Relaxed structures: F-43m CuCl(110) on P42/mnm SnO2(100)

3 cells of CuCl(110) on 4 of SnO2(100), with [1-1-2] along [001]; the film is strained by +3.0% and −1.8% in the plane and −0.6% along its normal. The learned potential PET-MAD placed the film on the substrate, for up to three pairs of terminations. DFT then relaxed up to 6 Å on each side of the interface, with the rest of the substrate held and the rest of the film rigid, and the same atoms of each slab alone.

The interface (36 Cl, 36 Cu, 64 O and 32 Sn atoms), relaxed in r2SCAN+rVV10:
168
Lattice="6.4097 0 0 0 9.5039 0 0 0 56" pbc="T T F"
O 3.204 1.725 7.568
O 6.409 1.725 7.568
O 3.204 6.477 7.568
O 6.409 6.477 7.568
Sn 1.601 2.321 8.603
Sn 4.806 2.321 8.603
Sn 1.601 7.073 8.603
Sn 4.806 7.073 8.603
O 0 3.425 9.462
O 3.205 3.425 9.462
O 0 8.177 9.462
O 3.205 8.177 9.462
O 1.601 0.973 10.12
O 4.806 0.973 10.12
O 1.601 5.725 10.12
O 4.806 5.725 10.12
Sn 3.203 0.005 11.004
Sn 6.408 0.005 11.004
Sn 3.203 4.757 11.004
Sn 6.408 4.757 11.004
O 1.601 3.822 11.912
O 4.806 3.822 11.912
O 1.601 8.574 11.912
O 4.806 8.574 11.912
O 0 1.451 12.463
O 3.205 1.451 12.463
O 0 6.203 12.463
O 3.205 6.203 12.463
Sn 1.602 2.376 13.376
Sn 4.807 2.376 13.376
Sn 1.602 7.128 13.376
Sn 4.807 7.128 13.376
O 0 3.3 14.3
O 3.205 3.3 14.3
O 0 8.052 14.3
O 3.205 8.052 14.3
O 1.602 0.923 14.829
O 4.807 0.923 14.829
O 1.602 5.676 14.829
O 4.807 5.676 14.829
Sn 0 0 15.752
Sn 3.205 0 15.752
Sn 0 4.752 15.752
Sn 3.205 4.752 15.752
O 1.602 3.828 16.676
O 4.807 3.828 16.676
O 1.602 8.58 16.676
O 4.807 8.58 16.676
O 0 1.452 17.205
O 3.205 1.452 17.205
O 0 6.204 17.205
O 3.205 6.204 17.205
Sn 1.602 2.376 18.128
Sn 4.807 2.376 18.128
Sn 1.602 7.128 18.128
Sn 4.807 7.128 18.128
O 0 3.3 19.052
O 3.205 3.3 19.052
O 0 8.052 19.052
O 3.205 8.052 19.052
O 1.602 0.923 19.581
O 4.807 0.923 19.581
O 1.602 5.676 19.581
O 4.807 5.676 19.581
Sn 0 0 20.504
Sn 3.205 0 20.504
Sn 0 4.752 20.504
Sn 3.205 4.752 20.504
O 1.602 3.824 21.439
O 4.808 3.824 21.44
O 1.6 8.577 21.407
O 4.812 8.577 21.408
O 0.001 1.437 21.992
O 3.206 1.429 22.004
O 0.005 6.189 21.977
O 3.207 6.178 21.98
Sn 1.591 2.374 22.898
Sn 4.819 2.375 22.899
Sn 1.612 7.143 22.858
Sn 4.81 7.144 22.859
O 3.213 8.123 23.714
O 3.201 3.307 23.803
O 6.408 3.352 23.838
O 0.012 8.084 23.757
O 1.596 1.002 24.439
O 4.851 0.999 24.434
O 1.601 5.79 24.414
O 4.788 5.797 24.405
Sn 3.182 4.726 25.216
Sn 3.234 9.493 25.228
Sn 6.391 4.804 25.301
Sn 0.037 9.394 25.3
O 4.781 8.535 26.136
O 1.713 8.535 26.15
O 1.605 4.025 26.294
O 4.75 4.08 26.289
Cl 0.005 1.28 27.358
Cl 3.168 1.66 27.397
Cl 0.084 6.285 27.512
Cu 2.124 7.451 27.682
Cu 4.578 7.63 27.796
Cu 4.792 3.237 28.021
Cu 1.031 3.533 28.052
Cu 3.26 9.455 28.826
Cl 3.388 6.208 29.121
Cu 5.668 0.187 29.221
Cl 6.091 3.338 29.781
Cl 1.381 9.029 29.948
Cu 4.524 7.639 30.444
Cu 2.125 1.296 31.095
Cl 4.595 0.262 31.248
Cl 2.681 3.414 31.194
Cl 6.402 6.589 31.483
Cu 0.786 4.524 31.612
Cu 5.552 1.226 33.148
Cu 3.416 4.394 33.148
Cu 1.279 7.562 33.148
Cl 1.293 0.358 33.153
Cl 5.566 3.526 33.153
Cl 3.43 6.694 33.153
Cl 4.498 0.358 35.025
Cu 2.347 1.226 35.021
Cl 2.362 3.526 35.025
Cu 0.211 4.394 35.021
Cl 0.225 6.694 35.025
Cu 4.484 7.562 35.021
Cl 1.293 0.358 36.897
Cu 5.552 1.226 36.893
Cl 5.566 3.526 36.897
Cu 3.416 4.394 36.893
Cl 3.43 6.694 36.897
Cu 1.279 7.562 36.893
Cl 4.498 0.358 38.77
Cu 2.347 1.226 38.765
Cl 2.362 3.526 38.77
Cu 0.211 4.394 38.765
Cl 0.225 6.694 38.77
Cu 4.484 7.562 38.765
Cl 1.293 0.358 40.642
Cu 5.552 1.226 40.638
Cl 5.566 3.526 40.642
Cu 3.416 4.394 40.638
Cl 3.43 6.694 40.642
Cu 1.279 7.562 40.638
Cl 4.498 0.358 42.514
Cu 2.347 1.226 42.51
Cl 2.362 3.526 42.514
Cu 0.211 4.394 42.51
Cl 0.225 6.694 42.514
Cu 4.484 7.562 42.51
Cl 1.129 0.224 44.186
Cl 5.402 3.391 44.186
Cl 3.265 6.559 44.186
Cu 5.389 1.178 44.739
Cu 3.253 4.346 44.739
Cu 1.116 7.514 44.739
Cl 2.131 3.038 46.178
Cl 6.404 6.206 46.178
Cl 4.267 9.374 46.178
Cu 1.871 0.305 46.288
Cu 6.144 3.473 46.288
Cu 4.007 6.641 46.288
Cu 5.851 1.091 47.28
Cu 3.715 4.259 47.28
Cu 1.578 7.427 47.28
Cl 5.394 3.093 48.327
Cl 3.258 6.261 48.327
Cl 1.121 9.429 48.327

The strained slab of F-43m CuCl(110) alone (36 Cl and 36 Cu atoms), relaxed in r2SCAN+rVV10:
72
Lattice="6.4097 0 0 0 9.5039 0 0 0 34.56" pbc="T T F"
Cl 2.197 3.135 6.782
Cl 0.059 6.304 6.783
Cl 4.333 9.469 6.781
Cu 2.657 1.135 7.824
Cu 0.52 4.304 7.826
Cu 4.792 7.47 7.822
Cu 5.078 0.35 8.824
Cu 2.942 3.519 8.825
Cu 0.805 6.687 8.824
Cl 5.332 3.098 8.927
Cl 3.196 6.267 8.925
Cl 1.06 9.435 8.926
Cu 2.198 1.224 10.369
Cu 0.062 4.392 10.369
Cu 4.335 7.559 10.368
Cl 4.331 0.272 10.926
Cl 2.195 3.44 10.926
Cl 0.058 6.608 10.926
Cl 1.291 0.405 12.604
Cu 5.55 1.272 12.599
Cl 5.564 3.572 12.604
Cu 3.413 4.44 12.599
Cl 3.428 6.74 12.604
Cu 1.277 7.608 12.599
Cl 4.496 0.405 14.476
Cu 2.345 1.272 14.472
Cl 2.359 3.572 14.476
Cu 0.208 4.44 14.472
Cl 0.223 6.74 14.476
Cu 4.481 7.608 14.472
Cl 1.291 0.405 16.348
Cu 5.55 1.272 16.344
Cl 5.564 3.572 16.348
Cu 3.413 4.44 16.344
Cl 3.428 6.74 16.348
Cu 1.277 7.608 16.344
Cl 4.496 0.405 18.221
Cu 2.345 1.272 18.216
Cl 2.359 3.572 18.221
Cu 0.208 4.44 18.216
Cl 0.223 6.74 18.221
Cu 4.481 7.608 18.216
Cl 1.291 0.405 20.093
Cu 5.55 1.272 20.089
Cl 5.564 3.572 20.093
Cu 3.413 4.44 20.089
Cl 3.428 6.74 20.093
Cu 1.277 7.608 20.089
Cl 4.496 0.405 21.965
Cu 2.345 1.272 21.961
Cl 2.359 3.572 21.965
Cu 0.208 4.44 21.961
Cl 0.223 6.74 21.965
Cu 4.481 7.608 21.961
Cl 1.127 0.27 23.637
Cl 5.4 3.438 23.637
Cl 3.263 6.606 23.637
Cu 5.387 1.224 24.19
Cu 3.25 4.392 24.19
Cu 1.114 7.56 24.19
Cl 2.128 3.084 25.629
Cl 6.401 6.252 25.629
Cl 4.265 9.42 25.629
Cu 1.869 0.351 25.739
Cu 6.142 3.519 25.739
Cu 4.005 6.687 25.739
Cu 5.849 1.137 26.731
Cu 3.712 4.305 26.731
Cu 1.576 7.473 26.731
Cl 5.392 3.139 27.779
Cl 3.255 6.307 27.779
Cl 1.119 9.475 27.779
